Relaxed surfaces of ZrRh2Mg2 (I4/mmm)

Miller indices refer to the conventional cell with roughly a = 3.2 Å, c = 16.5 Å. A slab's termination, or an adsorbate's site, needn't be the most stable one. Unless it was free, the lattice is the bulk crystal's, which may come from another functional.

A (001) slab (2 Mg, 2 Rh and 1 Zr atoms), relaxed in RPBE:
5
Lattice="3.2781 0 0 0 3.2781 0 0 0 21.3272" pbc="T T F"
Mg 0 0 7.529
Rh 1.639 1.639 9.092
Zr 0 0 10.664
Rh 1.639 1.639 12.235
Mg 0 0 13.798

A (001) slab with CO added as an adsorbate (1 C, 8 Mg, 1 O, 8 Rh and 4 Zr atoms), relaxed in RPBE with the first 12 atoms held:
22
Lattice="6.5561 0 0 0 6.5561 0 0 0 21.3272" pbc="T T F"
Mg 0 0 6.279
Mg 3.278 0 6.279
Mg 0 3.278 6.279
Mg 3.278 3.278 6.279
Rh 1.639 1.639 7.842
Rh 4.917 1.639 7.842
Rh 1.639 4.917 7.842
Rh 4.917 4.917 7.842
Zr 0 0 9.414
Zr 3.278 0 9.414
Zr 0 3.278 9.414
Zr 3.278 3.278 9.414
Rh 4.917 4.917 10.947
Rh 4.917 1.639 10.973
Rh 1.639 4.917 10.973
Rh 1.639 1.639 11.662
Mg 3.386 3.386 12.56
Mg 6.449 3.386 12.56
Mg 3.386 6.449 12.56
Mg 6.449 6.449 12.56
C 1.639 1.639 13.537
O 1.639 1.639 14.737

A (001) slab with CO added as an adsorbate (1 C, 8 Mg, 1 O, 8 Rh and 4 Zr atoms), relaxed in RPBE with the first 12 atoms held:
22
Lattice="6.5561 0 0 0 6.5561 0 0 0 21.3272" pbc="T T F"
Mg 0 0 6.279
Mg 3.278 0 6.279
Mg 0 3.278 6.279
Mg 3.278 3.278 6.279
Rh 1.639 1.639 7.842
Rh 4.917 1.639 7.842
Rh 1.639 4.917 7.842
Rh 4.917 4.917 7.842
Zr 0 0 9.414
Zr 3.278 0 9.414
Zr 0 3.278 9.414
Zr 3.278 3.278 9.414
Rh 1.639 4.928 10.924
Rh 4.916 1.662 10.993
Rh 4.916 4.919 11.04
Rh 1.638 1.682 11.077
Mg 0.008 3.379 12.631
Mg 3.267 3.378 12.631
Mg 0.013 6.513 12.602
Mg 3.263 6.512 12.602
C 1.637 1.565 13.089
O 1.635 2.607 13.893

A (001) slab with CO added as an adsorbate (1 C, 8 Mg, 1 O, 8 Rh and 4 Zr atoms), relaxed in RPBE with the first 12 atoms held:
22
Lattice="6.5561 0 0 0 6.5561 0 0 0 21.3272" pbc="T T F"
Mg 0 0 6.279
Mg 3.278 0 6.279
Mg 0 3.278 6.279
Mg 3.278 3.278 6.279
Rh 1.639 1.639 7.842
Rh 4.917 1.639 7.842
Rh 1.639 4.917 7.842
Rh 4.917 4.917 7.842
Zr 0 0 9.414
Zr 3.278 0 9.414
Zr 0 3.278 9.414
Zr 3.278 3.278 9.414
Rh 1.633 1.634 10.981
Rh 4.923 1.634 10.981
Rh 1.633 4.923 10.981
Rh 4.923 4.923 10.981
Mg 3.278 3.278 12.54
Mg 3.278 0 12.551
Mg 0 3.279 12.551
Mg 0 6.555 12.617
C 0.009 6.53 14.88
O 0.016 6.516 16.034
